Relaxed point defects in Cu2ZnGeTe4 (I-4)

Each is one defect in a periodic cell, named by the atoms that it adds and removes. Nearby atoms may have rearranged, and its site needn't be the most stable one. Unless it was free, the lattice is the bulk crystal's, which may come from another functional.

Zn in place of one Ge atom (Cu12Ge5Te24Zn7, charge -2), relaxed in r2SCAN:
48
Lattice="3.011 -9.0331 -5.9976 3.011 9.0331 -5.9976 9.0331 -3.011 5.9976" pbc="T T T"
Cu 6.051 -3.033 -9.009
Ge 9.047 -0.02 -8.995
Cu 6.012 3.004 -8.959
Te 4.521 -4.448 -7.472
Te 7.543 -1.586 -7.484
Te 4.5 1.565 -7.44
Zn 6.039 -6.091 -6.037
Cu 3.013 -3.006 -6
Cu 9.072 -3.001 -5.993
Zn 6.101 0.027 -5.978
Zn 12.041 -0.005 -5.997
Cu 9.042 2.97 -6.003
Zn 5.951 6.002 -5.97
Te 4.444 -7.535 -4.482
Te 7.584 -4.509 -4.544
Te 13.628 -4.52 -4.49
Te 4.468 -1.506 -4.528
Te 10.48 -1.503 -4.481
Te 7.593 1.506 -4.503
Te 4.462 4.495 -4.507
Cu 9.056 -6.02 -3.039
Ge 6.011 -3.033 -3.007
Ge 12.071 -2.999 -3.008
Cu 3.019 0.002 -3.001
Cu 9.014 0.002 -2.995
Zn 6.03 2.999 -3.009
Ge 12.02 3.002 -2.985
Cu 9.024 6.002 -2.964
Te 10.553 -10.6 -1.489
Te 7.552 -7.459 -1.512
Te 4.519 -4.58 -1.457
Te 10.543 -4.567 -1.5
Te 1.494 -1.436 -1.515
Te 7.496 -1.444 -1.485
Te 4.522 1.445 -1.503
Te 10.506 1.445 -1.485
Te 7.505 4.563 -1.489
Zn 9.009 -3.005 -0.007
Cu 0.009 -0.007 0
Cu 5.977 -0.004 0.002
Cu 12.035 0.039 -0.002
Zn 9.013 3.083 -0.031
Te 10.602 -7.521 1.495
Te 7.451 -4.531 1.482
Te 4.578 -1.533 1.492
Te 10.601 -1.494 1.472
Te 7.479 1.484 1.45
Ge 9.043 0.011 2.996

Zn in place of one Ge atom (Cu12Ge5Te24Zn7, charge -1, atomic moments summing to 0.8 μB), relaxed in r2SCAN:
48
Lattice="3.011 -9.0331 -5.9976 3.011 9.0331 -5.9976 9.0331 -3.011 5.9976" pbc="T T T"
Cu 6.037 -3.033 -9.01
Ge 9.048 -0.018 -8.991
Cu 6.011 3.004 -8.964
Te 4.533 -4.457 -7.471
Te 7.54 -1.59 -7.491
Te 4.502 1.572 -7.443
Zn 6.048 -6.1 -6.012
Cu 3.016 -3.011 -6.007
Cu 9.07 -2.998 -5.997
Zn 6.095 0.024 -5.966
Zn 12.046 -0.001 -5.987
Cu 9.04 2.965 -6.013
Zn 5.953 6.003 -5.967
Te 4.442 -7.54 -4.48
Te 7.591 -4.507 -4.544
Te 13.63 -4.51 -4.495
Te 4.466 -1.512 -4.531
Te 10.479 -1.504 -4.489
Te 7.591 1.521 -4.508
Te 4.457 4.493 -4.512
Cu 9.054 -6.023 -3.041
Ge 6.013 -3.033 -3.005
Ge 12.063 -3.001 -2.993
Cu 3.02 -0.001 -3.013
Cu 9.011 0.004 -3.003
Zn 6.027 3.006 -2.98
Ge 12.027 3.004 -2.982
Cu 9.029 6.003 -2.977
Te 10.547 -10.603 -1.49
Te 7.558 -7.458 -1.512
Te 4.517 -4.582 -1.464
Te 10.537 -4.576 -1.5
Te 1.501 -1.428 -1.514
Te 7.501 -1.436 -1.491
Te 4.517 1.436 -1.51
Te 10.497 1.446 -1.489
Te 7.517 4.578 -1.492
Zn 9.01 -3.007 0.003
Cu 0.009 -0.005 -0.004
Cu 5.977 -0.012 -0.001
Cu 12.03 0.041 -0.002
Zn 9.01 3.085 -0.011
Te 10.608 -7.517 1.494
Te 7.451 -4.538 1.478
Te 4.579 -1.53 1.488
Te 10.6 -1.491 1.47
Te 7.477 1.48 1.45
Ge 9.042 0.008 3.004

Ge in place of one Te atom (Cu12Ge7Te23Zn6, charge -2), relaxed in r2SCAN:
48
Lattice="3.011 -9.0331 -5.9976 3.011 9.0331 -5.9976 9.0331 -3.011 5.9976" pbc="T T T"
Cu 6.046 0.086 -11.874
Cu 6.045 -3.013 -9.008
Te 4.561 -4.45 -7.475
Te 7.58 -1.555 -7.535
Te 4.549 1.552 -7.516
Cu 3.033 -3.022 -6.006
Cu 9.044 -3.002 -6.017
Zn 6.05 -0.05 -6.032
Cu 3.054 3.001 -6.02
Zn 5.855 -6.116 -5.793
Ge 4.332 -7.51 -4.567
Te 7.62 1.491 -4.561
Te 7.589 -4.498 -4.53
Te 13.607 -4.527 -4.522
Te 4.446 -1.497 -4.486
Te 10.495 -1.525 -4.523
Te 4.489 4.497 -4.523
Ge 5.848 -8.883 -3.207
Cu 3.069 -6.096 -3.112
Cu 9.025 -6.012 -2.988
Ge 6.034 -3.024 -2.998
Ge 12.055 -3.029 -3.005
Cu 9.051 0.004 -3.016
Ge 6.034 2.955 -2.994
Cu 9.034 6.023 -2.991
Cu 3.036 0.014 -2.932
Te 10.56 -10.628 -1.486
Te 7.485 -7.504 -1.544
Te 4.497 -4.605 -1.519
Te 10.543 -4.572 -1.47
Te 7.523 -1.423 -1.491
Te 10.566 1.449 -1.505
Te 7.533 4.565 -1.495
Te 1.481 -1.329 -1.37
Te 4.471 1.514 -1.401
Zn 9.02 -9.031 -0.071
Cu 6.045 -6.017 -0.043
Zn 3.041 -2.975 -0.005
Zn 9.025 -2.99 0.015
Cu 5.985 -0.014 -0.01
Zn 9.021 2.984 -0.009
Te 10.608 -7.571 1.447
Te 7.46 -4.525 1.477
Te 4.557 -1.492 1.531
Te 10.627 -1.485 1.495
Te 7.448 1.485 1.493
Ge 9.112 -5.987 2.995
Ge 9.049 0.017 3.026

Ge in place of one Te atom (Cu12Ge7Te23Zn6, charge -1, atomic moments summing to 0.7 μB), relaxed in r2SCAN:
48
Lattice="3.011 -9.0331 -5.9976 3.011 9.0331 -5.9976 9.0331 -3.011 5.9976" pbc="T T T"
Cu 6.035 0.07 -11.884
Cu 6.044 -3.014 -9.01
Te 4.557 -4.447 -7.481
Te 7.569 -1.562 -7.522
Te 4.554 1.547 -7.521
Cu 3.035 -3.009 -6.019
Cu 9.048 -3.005 -6.022
Zn 6.049 -0.047 -6.017
Cu 3.051 2.997 -6.023
Zn 5.877 -6.098 -5.804
Ge 4.355 -7.524 -4.599
Te 7.601 -4.498 -4.532
Te 13.599 -4.529 -4.521
Te 4.447 -1.503 -4.488
Te 10.488 -1.524 -4.525
Te 7.607 1.502 -4.54
Te 4.479 4.491 -4.522
Ge 5.842 -8.881 -3.157
Cu 3.052 -6.095 -3.112
Cu 9.022 -6.013 -2.989
Ge 6.05 -3.012 -3.012
Ge 12.048 -3.024 -3.009
Cu 9.05 0 -3.015
Ge 6.023 2.972 -2.991
Cu 9.026 6.022 -2.995
Cu 3.032 0.02 -2.943
Te 10.559 -10.618 -1.499
Te 7.491 -7.497 -1.528
Te 4.517 -4.607 -1.542
Te 10.541 -4.567 -1.479
Te 7.522 -1.418 -1.486
Te 10.564 1.443 -1.498
Te 7.531 4.561 -1.493
Te 1.497 -1.357 -1.386
Te 4.487 1.498 -1.404
Zn 9.021 -9.034 -0.053
Cu 6.039 -6.016 -0.033
Zn 3.043 -2.997 0.013
Zn 9.025 -2.988 0.009
Cu 5.999 -0.015 0.005
Zn 9.016 2.984 -0.002
Te 10.616 -7.541 1.441
Te 7.463 -4.522 1.478
Te 4.546 -1.475 1.524
Te 10.626 -1.491 1.488
Te 7.456 1.483 1.502
Ge 9.081 -5.991 3.012
Ge 9.059 0.017 3.019

Ge in place of one Cu atom (Cu11Ge7Te24Zn6, charge +3), loosely relaxed in r2SCAN:
48
Lattice="3.011 -9.0331 -5.9976 3.011 9.0331 -5.9976 9.0331 -3.011 5.9976" pbc="T T T"
Ge 6.031 -0.015 -11.974
Cu 6.083 -3.011 -8.976
Cu 5.964 3.024 -8.996
Ge 9.07 -0.093 -8.928
Te 4.499 -4.415 -7.491
Te 4.524 1.583 -7.455
Te 7.516 -1.585 -7.425
Zn 6.082 -5.957 -6.118
Cu 9.022 -3.046 -5.978
Zn 6.008 0.008 -5.957
Cu 3.027 3.033 -6.004
Cu 9.011 2.999 -6.024
Zn 11.963 0.027 -5.906
Zn 6.084 5.968 -5.922
Te 4.511 -7.457 -4.453
Te 7.574 -4.531 -4.496
Te 4.429 -1.519 -4.499
Te 10.425 -1.529 -4.495
Te 7.598 1.511 -4.517
Te 4.459 4.5 -4.506
Te 13.546 -4.588 -4.443
Ge 11.937 2.97 -3.066
Cu 9.034 -6.017 -2.986
Ge 6.019 -3.004 -3.005
Cu 8.998 -0.004 -2.993
Cu 3.029 0.054 -3.019
Ge 6.046 3.006 -3.019
Cu 9.048 5.969 -3.015
Ge 12 -2.923 -2.941
Te 1.56 -1.475 -1.565
Te 10.492 -10.568 -1.531
Te 7.52 -7.46 -1.496
Te 4.51 -4.581 -1.515
Te 10.552 -4.581 -1.5
Te 7.498 -1.436 -1.487
Te 4.551 1.446 -1.5
Te 10.534 1.405 -1.492
Te 7.505 4.587 -1.488
Zn 9.021 -3 -0.054
Zn 8.975 2.955 -0.099
Cu 12.042 -6.003 -0.006
Cu 6.038 0.023 -0.001
Te 7.442 -4.517 1.424
Te 10.62 -1.509 1.429
Te 10.592 -7.494 1.466
Te 4.631 -1.49 1.493
Te 7.46 1.499 1.503
Ge 9.125 0.032 2.924

Ge in place of one Cu atom (Cu11Ge7Te24Zn6, charge +2, atomic moments summing to 0.7 μB), relaxed in r2SCAN:
48
Lattice="3.011 -9.0331 -5.9976 3.011 9.0331 -5.9976 9.0331 -3.011 5.9976" pbc="T T T"
Cu 5.987 3.03 -8.965
Cu 6.075 -3.044 -8.946
Ge 9.089 -0.065 -8.931
Te 4.499 -4.447 -7.463
Te 4.516 1.58 -7.459
Te 7.531 -1.575 -7.445
Zn 6.084 -5.983 -6.062
Cu 9.03 -3.026 -5.984
Zn 6.022 0.011 -5.981
Cu 3.018 3.026 -6.001
Cu 9.021 3.003 -6.003
Zn 11.986 0.039 -5.928
Zn 6.056 5.963 -5.946
Te 7.595 -4.511 -4.497
Te 4.459 -1.521 -4.524
Te 10.45 -1.521 -4.501
Te 7.598 1.51 -4.513
Te 4.45 4.495 -4.503
Te 4.556 -7.451 -4.4
Te 13.502 -4.636 -4.388
Ge 11.981 2.965 -3.06
Cu 8.998 5.98 -3.053
Cu 9.037 -6.015 -2.985
Ge 6.024 -3.007 -3.002
Cu 3.044 0.041 -3.049
Cu 9.015 -0.001 -2.993
Ge 6.039 3.005 -3.016
Ge 12 -2.954 -2.94
Te 10.415 -10.492 -1.622
Te 1.607 -1.534 -1.608
Te 7.526 -7.444 -1.475
Te 4.531 -4.582 -1.489
Te 10.534 -4.571 -1.474
Te 7.508 -1.434 -1.488
Te 4.538 1.444 -1.506
Te 10.542 1.421 -1.491
Te 7.501 4.594 -1.497
Zn 8.975 2.971 -0.09
Cu 12.041 -6.007 -0.005
Zn 9.008 -2.999 -0.022
Cu 6.031 0.015 -0.015
Ge 12.025 6.014 -0.007
Te 10.604 -1.5 1.447
Te 10.615 -7.518 1.47
Te 7.448 -4.526 1.452
Te 4.59 -1.488 1.455
Te 7.444 1.511 1.476
Ge 9.087 0.048 2.925

Ge in place of one Zn atom (Cu12Ge7Te24Zn5, charge +2), relaxed in r2SCAN:
48
Lattice="3.011 -9.0331 -5.9976 3.011 9.0331 -5.9976 9.0331 -3.011 5.9976" pbc="T T T"
Cu 5.989 -3.006 -9.001
Te 4.503 -4.457 -7.488
Te 7.544 -1.598 -7.509
Te 4.504 1.582 -7.496
Zn 6 -6.013 -6.007
Cu 9.039 -3.008 -5.971
Ge 6.018 -0.015 -5.993
Cu 3.006 3.004 -5.978
Te 4.443 -7.534 -4.522
Te 7.593 -4.522 -4.516
Te 13.627 -4.517 -4.55
Te 4.406 -1.53 -4.477
Te 10.503 -1.508 -4.502
Te 7.617 1.526 -4.494
Te 4.441 4.525 -4.511
Ge 6.06 -8.984 -3.039
Cu 3.039 -6.027 -2.992
Cu 9.038 -6.027 -2.998
Ge 12.024 -3.087 -3.031
Ge 6.079 -3.038 -2.967
Cu 3.002 0.029 -2.984
Cu 9.033 -0.026 -2.987
Ge 5.97 3.039 -2.96
Te 10.557 -10.609 -1.501
Te 7.539 -7.468 -1.479
Te 4.521 -4.57 -1.479
Te 10.526 -4.591 -1.472
Te 1.501 -1.452 -1.501
Te 7.513 -1.424 -1.461
Te 4.514 1.438 -1.464
Te 10.551 1.431 -1.497
Te 7.519 4.593 -1.487
Zn 9.068 -9.046 -0.021
Cu 6.033 -6.03 -0.023
Cu 12.047 -6.029 -0.009
Zn 3.01 -3 -0.006
Zn 9.015 -3.012 0.001
Cu 0.018 0.002 -0.027
Cu 6.018 0.007 0.018
Zn 9.019 2.991 -0.008
Te 10.617 -7.532 1.494
Te 7.445 -4.536 1.491
Te 4.576 -1.505 1.486
Te 10.583 -1.504 1.489
Te 7.459 1.498 1.488
Ge 9.035 -6.029 2.982
Cu 6.026 -3.01 2.998
Ge 9.026 0.003 2.99

Zn in place of one Cu atom (Cu31Ge16Te64Zn17, charge +1), relaxed in r2SCAN:
128
Lattice="0 -12.0442 -11.9952 -12.0442 0 -11.9952 12.0442 0 -11.9952" pbc="T T T"
Te -1.51 -10.463 -31.45
Cu 3.008 -9.035 -29.983
Te -4.45 -10.535 -28.499
Te 1.571 -10.531 -28.493
Te -1.571 -7.532 -28.495
Ge -0.005 -9.035 -26.983
Ge 6.013 -9.034 -26.985
Cu 3.008 -6.027 -26.994
Te -7.504 -10.602 -25.479
Te -1.498 -10.605 -25.47
Te 4.519 -10.601 -25.468
Te -4.527 -7.466 -25.47
Te 1.495 -7.467 -25.473
Te -1.498 -4.596 -25.469
Cu -6.012 -12.043 -23.989
Zn -3.011 -9.036 -23.992
Zn 3.004 -9.034 -23.987
Cu 0.002 -6.031 -23.985
Cu 6.021 -6.023 -23.985
Zn 3.037 -3.047 -23.951
Zn 8.998 -8.999 -23.949
Te -10.554 -10.497 -22.456
Te -4.579 -10.544 -22.502
Te 1.436 -10.544 -22.504
Te 7.44 -10.543 -22.506
Te -7.458 -7.521 -22.499
Te -1.442 -7.524 -22.504
Te 4.576 -7.519 -22.504
Te -4.587 -4.523 -22.499
Te 1.44 -4.535 -22.496
Te -1.488 -1.545 -22.455
Ge 3.006 -12.041 -20.994
Ge 9.009 -12.002 -20.961
Cu -6.019 -9.037 -20.993
Cu 0 -9.033 -20.996
Cu 6.014 -9.026 -20.991
Cu 12.024 -9.012 -20.974
Ge -3.01 -6.027 -20.992
Ge 3.017 -6.027 -20.98
Ge 9.023 -6.016 -20.981
Cu 0.021 -3.032 -20.972
Ge 3.034 -0.043 -20.962
Te -7.543 -10.475 -19.475
Te -1.52 -10.471 -19.482
Te 4.506 -10.477 -19.476
Te -10.528 -7.584 -19.469
Te -4.509 -7.591 -19.474
Te 1.514 -7.593 -19.475
Te 7.533 -7.591 -19.472
Te -7.537 -4.453 -19.475
Te -1.518 -4.46 -19.467
Te 4.509 -4.451 -19.473
Te -4.503 -1.569 -19.474
Te 1.508 -1.58 -19.454
Zn -0.002 -12.043 -18.018
Zn 6.022 -12.039 -17.994
Cu -3.011 -9.033 -17.992
Cu 3.017 -9.03 -17.996
Cu 9.028 -9.025 -17.981
Zn -6.023 -6.022 -17.994
Zn 0.007 -6.023 -17.991
Zn 6.02 -6.022 -17.991
Zn 12.035 -6.021 -17.992
Cu -3.009 -3.011 -17.986
Cu 3.017 -3.019 -17.98
Cu 9.026 -3.014 -17.999
Zn -0.001 0 -17.972
Zn 6.02 -0.004 -17.993
Te -4.461 -10.526 -16.51
Te 1.58 -10.544 -16.523
Te -7.595 -7.534 -16.508
Te -1.571 -7.536 -16.505
Te 4.448 -7.531 -16.506
Te -10.472 -4.51 -16.507
Te -4.453 -4.511 -16.507
Te 1.57 -4.514 -16.501
Te 7.595 -4.513 -16.507
Te -7.585 -1.518 -16.511
Te -1.572 -1.514 -16.498
Te 4.45 -1.509 -16.503
Cu 3.033 -12.028 -15.016
Ge 0.04 -9.013 -15.024
Ge 6.028 -9.025 -15.003
Cu -3.008 -6.02 -14.999
Cu 3.017 -6.018 -14.996
Cu 9.026 -6.028 -14.997
Ge -6.018 -3.012 -14.99
Ge 0.004 -3.012 -14.99
Ge 6.016 -3.02 -15.003
Ge 12.003 -3.034 -15.026
Cu -3.01 0 -14.994
Cu 3.01 -0.002 -14.993
Cu 9.01 -0.02 -15.016
Te -1.55 -10.55 -13.52
Te -4.531 -7.457 -13.483
Te 1.496 -7.449 -13.474
Te -7.518 -4.587 -13.481
Te -1.497 -4.577 -13.478
Te 4.526 -4.578 -13.475
Te -10.499 -1.495 -13.522
Te -4.523 -1.445 -13.475
Te 1.494 -1.44 -13.476
Te 7.503 -1.443 -13.482
Zn 0 -12.042 -11.996
Zn 3.047 -9.006 -12.038
Cu -0.003 -6.016 -11.992
Cu 6.022 -6.022 -11.994
Zn -3.007 -3.011 -11.993
Zn 3.008 -3.009 -11.998
Zn 8.999 -3.038 -12.035
Cu 0 0 -11.992
Cu 6.01 -0.004 -11.994
Te -1.445 -7.51 -10.502
Te -4.58 -4.524 -10.51
Te 1.438 -4.521 -10.511
Te -7.445 -1.503 -10.513
Te -1.439 -1.5 -10.51
Te 4.575 -1.501 -10.505
Ge 3.008 -6.018 -9
Cu -6.016 -3.018 -8.998
Cu -0.001 -3.011 -9.002
Cu 6.02 -3.008 -8.998
Ge -3.011 -0.004 -9
Te -1.516 -4.451 -7.482
Te -4.51 -1.566 -7.483
Te 1.515 -1.572 -7.485
Cu 3.01 -3.011 -5.998
Te -1.583 -1.501 -4.529

Cu in place of one Zn atom (Cu33Ge16Te64Zn15, charge -1), relaxed in r2SCAN:
128
Lattice="0 -12.0442 -11.9952 -12.0442 0 -11.9952 12.0442 0 -11.9952" pbc="T T T"
Ge -2.985 -12.003 -32.951
Cu -0.024 -9.051 -32.962
Te -1.466 -10.516 -31.411
Zn 6.005 -12.041 -29.993
Cu 3.002 -9.052 -29.965
Cu -2.99 -9.039 -30.005
Zn -0.005 -6.035 -29.986
Te 1.529 -10.578 -28.563
Te -4.437 -10.531 -28.51
Te -1.563 -7.543 -28.492
Cu 2.993 -12.023 -27.022
Ge 0.045 -9.059 -27.021
Ge 6.016 -9.034 -26.99
Cu -3.007 -6.026 -26.991
Te -7.522 -10.601 -25.47
Te -1.488 -10.601 -25.498
Te 4.518 -10.606 -25.482
Te -4.529 -7.469 -25.475
Te 1.493 -7.459 -25.473
Te -1.5 -4.574 -25.468
Cu 6.019 -12.042 -23.992
Zn -9.046 -9.048 -23.976
Zn -2.998 -9.044 -24.009
Zn 3.009 -9.028 -24.003
Zn 9.028 -9.034 -23.984
Cu 0 -6.018 -23.986
Zn -2.999 -2.995 -23.975
Zn 3.013 -3.01 -23.983
Cu 0 0 -23.972
Te -10.602 -10.553 -22.479
Te -4.578 -10.542 -22.511
Te 1.439 -10.544 -22.513
Te 7.463 -10.549 -22.503
Te -7.468 -7.52 -22.504
Te -1.442 -7.524 -22.509
Te 4.581 -7.525 -22.504
Te -4.577 -4.524 -22.504
Te 1.435 -4.514 -22.496
Te -1.442 -1.491 -22.479
Ge 3.011 -12.04 -20.999
Cu -6.025 -9.039 -20.998
Cu 0.002 -9.034 -20.999
Cu 6.026 -9.033 -20.995
Ge -3.005 -6.022 -20.986
Ge 3.012 -6.018 -20.997
Cu 0.025 -2.996 -20.965
Ge 2.983 -0.044 -20.956
Te -7.547 -10.48 -19.485
Te -1.517 -10.477 -19.48
Te 4.509 -10.476 -19.474
Te -10.53 -7.603 -19.466
Te -4.511 -7.591 -19.476
Te 1.511 -7.585 -19.479
Te 7.541 -7.593 -19.473
Te -7.537 -4.453 -19.477
Te -1.52 -4.441 -19.468
Te 4.498 -4.447 -19.475
Te -4.501 -1.564 -19.484
Te 1.461 -1.527 -19.414
Cu -3.013 -9.035 -17.992
Cu 3.01 -9.03 -17.993
Zn -6.025 -6.023 -17.989
Zn 0.002 -6.009 -17.991
Zn 6.019 -6.019 -18.003
Cu -3.006 -2.997 -17.971
Cu 2.988 -3.002 -18.011
Zn -6.008 -0.003 -17.997
Cu -0.004 0 -17.987
Te -1.533 -1.47 -16.566
Te -4.457 -10.536 -16.507
Te 1.568 -10.532 -16.505
Te -7.597 -7.536 -16.508
Te -1.571 -7.533 -16.508
Te 4.449 -7.527 -16.507
Te -10.475 -4.511 -16.509
Te -4.453 -4.511 -16.507
Te 1.561 -4.502 -16.497
Te 7.593 -4.516 -16.507
Te -7.588 -1.508 -16.504
Te 4.437 -1.513 -16.515
Ge -0.005 -9.034 -14.988
Ge 6.023 -9.041 -15.004
Cu -9.034 -6.024 -14.998
Cu -3.013 -6.022 -14.998
Cu 3.006 -6.019 -14.996
Ge -12.041 -3.012 -14.99
Ge -6.02 -3.012 -14.991
Ge -0.048 -2.989 -15.026
Ge 6.019 -3.004 -15.003
Cu -2.995 -0.024 -15.025
Te -1.497 -10.605 -13.47
Te -4.527 -7.467 -13.48
Te 1.497 -7.469 -13.473
Te -7.522 -4.577 -13.478
Te -1.499 -4.585 -13.477
Te 4.526 -4.574 -13.479
Te -10.55 -1.439 -13.47
Te -4.523 -1.437 -13.487
Te 1.482 -1.443 -13.505
Te 7.52 -1.442 -13.474
Cu -6.023 -6.022 -11.995
Cu -0.002 -6.026 -11.99
Cu 6.022 -6.022 -11.994
Zn -3.014 -3.015 -12.008
Zn 2.993 -2.998 -12.016
Cu -6.02 -0.002 -11.996
Cu -0.001 0 -12.009
Te -1.437 -7.53 -10.501
Te -4.584 -4.52 -10.509
Te 1.441 -4.52 -10.513
Te -7.465 -1.495 -10.508
Te -1.44 -1.501 -10.519
Te 4.575 -1.502 -10.517
Ge -3.014 -6.026 -9.002
Ge 3 -6.027 -8.989
Cu -6.026 -3.011 -9.001
Cu -0.002 -3.012 -9.004
Cu 6.024 -3.007 -9.003
Ge -3.013 -0.006 -9.004
Te -1.514 -4.459 -7.483
Te -4.511 -1.567 -7.479
Te 1.513 -1.566 -7.484
Cu -3.011 -3.014 -5.998
Cu 3.013 -3.009 -5.996
Zn -0.002 0 -5.999
Te -1.571 -1.512 -4.51
Cu -3.011 0.001 -3
Cu 3.011 -0.002 -3

One Cu vacancy (Cu31Ge16Te64Zn16, charge -1), relaxed in r2SCAN:
127
Lattice="0 -12.0442 -11.9952 -12.0442 0 -11.9952 12.0442 0 -11.9952" pbc="T T T"
Te -1.523 -10.492 -31.496
Cu -3.006 -9.047 -29.997
Te -4.459 -10.536 -28.504
Te 1.573 -10.542 -28.511
Te -1.567 -7.544 -28.509
Ge -6.034 -9.05 -26.978
Ge 0.009 -9.038 -26.996
Cu -3.004 -6.026 -26.997
Te -7.544 -10.601 -25.463
Te -1.496 -10.6 -25.476
Te 4.535 -10.607 -25.476
Te -4.528 -7.467 -25.479
Te 1.5 -7.466 -25.472
Te -1.497 -4.575 -25.481
Cu -6.034 -12.042 -23.988
Zn -3.01 -9.028 -23.991
Zn 3.021 -9.036 -23.994
Cu 0.005 -6.012 -23.992
Zn -9.085 -9.056 -23.943
Zn -2.958 -2.982 -23.941
Te -10.626 -10.671 -22.579
Te -1.409 -1.377 -22.577
Te -4.581 -10.545 -22.507
Te 1.445 -10.545 -22.503
Te 7.476 -10.547 -22.495
Te -7.469 -7.522 -22.513
Te -1.435 -7.519 -22.504
Te 4.584 -7.523 -22.501
Te -4.572 -4.519 -22.512
Te 1.444 -4.499 -22.517
Cu -11.996 -9.108 -21.057
Cu -0.036 -2.947 -21.058
Ge -9.025 -12 -21.009
Ge -3.007 -12.042 -20.988
Cu -6.02 -9.027 -21.001
Cu 0.002 -9.034 -20.992
Cu 6.026 -9.04 -20.993
Ge -9.034 -6.034 -20.995
Ge -3.005 -6.01 -20.996
Ge 3 -6.012 -21.006
Ge -3.011 -0.05 -21.006
Te -7.509 -10.471 -19.462
Te -1.508 -10.478 -19.467
Te 4.501 -10.473 -19.47
Te -10.532 -7.626 -19.504
Te -4.502 -7.583 -19.482
Te 1.513 -7.583 -19.474
Te 7.542 -7.59 -19.477
Te -7.542 -4.46 -19.479
Te 4.507 -4.457 -19.478
Te -1.507 -4.419 -19.504
Te -4.532 -1.574 -19.46
Te 1.529 -1.555 -19.503
Zn -5.995 -12.038 -17.982
Cu -9.028 -9.036 -17.995
Cu -3.01 -9.03 -17.992
Cu 3.001 -9.033 -17.982
Zn -12.028 -6.047 -18.013
Zn -6.021 -6.022 -17.996
Zn -0.012 -5.999 -18.014
Zn 6.025 -6.024 -17.995
Cu -9.033 -3.014 -17.99
Cu -3.011 -3.011 -17.994
Cu 3.014 -2.998 -18.004
Zn 0.003 -0.002 -18.023
Te -4.413 -10.542 -16.483
Te 1.561 -10.52 -16.483
Te -7.584 -7.538 -16.505
Te -1.574 -7.512 -16.52
Te 4.456 -7.536 -16.505
Te -10.468 -4.534 -16.518
Te -4.455 -4.509 -16.505
Te 1.572 -4.503 -16.517
Te 7.593 -4.51 -16.506
Te -7.627 -1.505 -16.48
Te -1.567 -1.506 -16.515
Te 4.463 -1.509 -16.509
Ge -6.006 -9.04 -14.998
Ge -0.042 -9.034 -14.98
Cu -9.023 -6.025 -14.994
Cu -3.016 -6.024 -14.994
Cu 3.01 -6.02 -15.003
Ge -11.998 -3.013 -14.975
Ge -6.033 -3.009 -14.998
Ge -0.004 -3.012 -15.001
Ge 6.039 -2.996 -14.984
Cu -3.011 -0.001 -15.002
Cu 3.016 -0.002 -15
Cu -2.94 -12.006 -14.94
Cu -9.1 -0.041 -14.937
Te -4.517 -7.481 -13.47
Te 1.497 -7.468 -13.489
Te -7.519 -4.57 -13.47
Te -1.498 -4.579 -13.477
Te 4.53 -4.575 -13.483
Te -4.533 -1.438 -13.482
Te 1.497 -1.445 -13.481
Te 7.545 -1.439 -13.469
Te -1.358 -10.649 -13.41
Te -10.68 -1.397 -13.405
Zn -2.974 -9.097 -12.053
Zn -9.062 -2.954 -12.052
Cu -6.017 -6.026 -11.996
Cu -0.001 -6.032 -11.995
Cu 6.025 -6.021 -11.995
Zn -3.019 -3.008 -12
Zn 3.011 -3.016 -11.995
Cu 0.001 0 -11.995
Cu 6.038 -0.002 -11.99
Te -1.434 -7.552 -10.522
Te -4.575 -4.528 -10.506
Te 1.439 -4.526 -10.509
Te -7.466 -1.503 -10.502
Te -1.442 -1.501 -10.509
Te 4.584 -1.5 -10.511
Ge -2.991 -6.04 -9.012
Cu -6.017 -3.012 -8.999
Cu 0.002 -3.013 -8.997
Cu 6.023 -3.018 -9.004
Ge 3.012 -0.004 -8.992
Te -1.508 -4.464 -7.48
Te -4.496 -1.574 -7.476
Te 1.51 -1.566 -7.473
Cu -2.994 -3.014 -5.987
Zn 0.001 0 -5.969
Zn 5.997 -0.01 -5.983
Te -1.554 -1.527 -4.489
